Relaxed crystal structures

KAg2NbSe4 (Ama2), relaxed in r2SCAN+rVV10:
{"group": "Ama2", "cell": {"a": 7.883, "b": 19.552, "c": 6.019}, "sites": [["K", "4b", 0.25, 0.1833, 0], ["Ag", "4a", 0, 0, 0.2817], ["Ag", "4b", 0.25, 0.3809, 0.2277], ["Nb", "4b", 0.25, 0.3839, 0.7269], ["Se", "4b", 0.25, 0.2802, 0.5107], ["Se", "4b", 0.25, 0.4875, 0.4903], ["Se", "8c", -0.0076, 0.3786, 0.9548]]}

Rb2AgNbSe4 (Fddd), relaxed in r2SCAN+rVV10:
{"group": "Fddd", "origin": 2, "cell": {"a": 6.072, "b": 13.82, "c": 24.089}, "sites": [["Rb", "16g", 0.125, 0.125, 0.4435], ["Ag", "8a", 0.125, 0.125, 0.125], ["Nb", "8b", 0.125, 0.125, 0.625], ["Se", "32h", 0.0959, 0.2712, 0.9338]]}

KAg2TaSe4 (Ama2), relaxed in r2SCAN+rVV10:
{"group": "Ama2", "cell": {"a": 7.849, "b": 19.693, "c": 6.033}, "sites": [["K", "4b", 0.25, 0.1855, 0], ["Ag", "4a", 0, 0, 0.2824], ["Ag", "4b", 0.25, 0.3803, 0.2242], ["Ta", "4b", 0.25, 0.3839, 0.7231], ["Se", "4b", 0.25, 0.2808, 0.51], ["Se", "4b", 0.25, 0.4861, 0.4876], ["Se", "8c", -0.008, 0.3785, 0.949]]}

AgZn2GaSe4 (I-42m), relaxed in r2SCAN+rVV10:
{"group": "I-42m", "cell": {"a": 5.796, "c": 11.152}, "sites": [["Ag", "2a", 0, 0, 0], ["Zn", "4d", 0, 0.5, 0.25], ["Ga", "2b", 0, 0, 0.5], ["Se", "8i", 0.2351, 0.2351, 0.3707]]}

Ag4Hg3Sn2Se9 (P1), relaxed in r2SCAN+rVV10:
{"group": "P1", "cell": {"a": 7.378, "b": 7.234, "c": 10.409, "alpha": 93.43, "beta": 89.21, "gamma": 119.06}, "sites": [["Ag", "1a", 0, 0, 0], ["Ag", "1a", 0.0659, 0.6698, 0.2767], ["Ag", "1a", 0.0318, 0.348, 0.6717], ["Ag", "1a", 0.3008, 0.6136, -0.1065], ["Hg", "1a", 0.3139, 0.4265, 0.3386], ["Hg", "1a", 0.8131, 0.8084, 0.5416], ["Hg", "1a", 0.6887, 0.0466, 0.2542], ["Sn", "1a", 0.3714, 1.0151, 0.6146], ["Sn", "1a", 0.6569, 0.3387, -0.0367], ["Se", "1a", -0.0422, 0.3379, 0.4113], ["Se", "1a", 0.0542, 0.0065, 0.729], ["Se", "1a", 0.4078, 0.6944, 0.658], ["Se", "1a", 0.3436, 1.0438, 0.3731], ["Se", "1a", 0.3401, 0.3562, 0.0456], ["Se", "1a", 0.6812, 0.366, 0.7123], ["Se", "1a", 0.6359, -0.0166, 0.0061], ["Se", "1a", 0.6955, 0.6849, 0.3146], ["Se", "1a", 1.0104, 0.649, 0.0267]]}

Ag4Cd3Sn2Se9 (P1), relaxed in r2SCAN+rVV10:
{"group": "P1", "cell": {"a": 7.424, "b": 7.43, "c": 10.447, "alpha": 89.9, "beta": 90.06, "gamma": 120.04}, "sites": [["Ag", "1a", 0, 0, 0], ["Ag", "1a", 0.0346, 0.674, 0.3058], ["Ag", "1a", 0.0272, 0.341, 0.6594], ["Ag", "1a", 0.3427, 0.6531, -0.0066], ["Cd", "1a", 0.3536, 0.3544, 0.3383], ["Cd", "1a", 0.6999, 0.6916, 0.6437], ["Cd", "1a", 0.7086, 0.0193, 0.3329], ["Sn", "1a", 0.3494, 0.9979, 0.6578], ["Sn", "1a", 0.6736, 0.3316, 0.0064], ["Se", "1a", 0.0249, 0.3545, 0.4123], ["Se", "1a", 0.0358, 0.0095, 0.7453], ["Se", "1a", 0.3644, 0.6836, 0.7408], ["Se", "1a", 0.3573, 1.0086, 0.4132], ["Se", "1a", 0.3447, 0.3263, 0.08], ["Se", "1a", 0.6804, 0.3342, 0.7487], ["Se", "1a", 0.6676, 0.0005, 0.0763], ["Se", "1a", 0.7061, 0.679, 0.3983], ["Se", "1a", 1.0065, 0.6608, 0.0575]]}

Ag2CdSnSe4 (I-4), relaxed in r2SCAN+rVV10:
{"group": "I-4", "cell": {"a": 6.1, "c": 11.855}, "sites": [["Ag", "2a", 0, 0, 0], ["Ag", "2c", 0, 0.5, 0.25], ["Sn", "2b", 0, 0, 0.5], ["Cd", "2d", 0, 0.5, 0.75], ["Se", "8g", 0.2445, 0.2418, 0.6228]]}
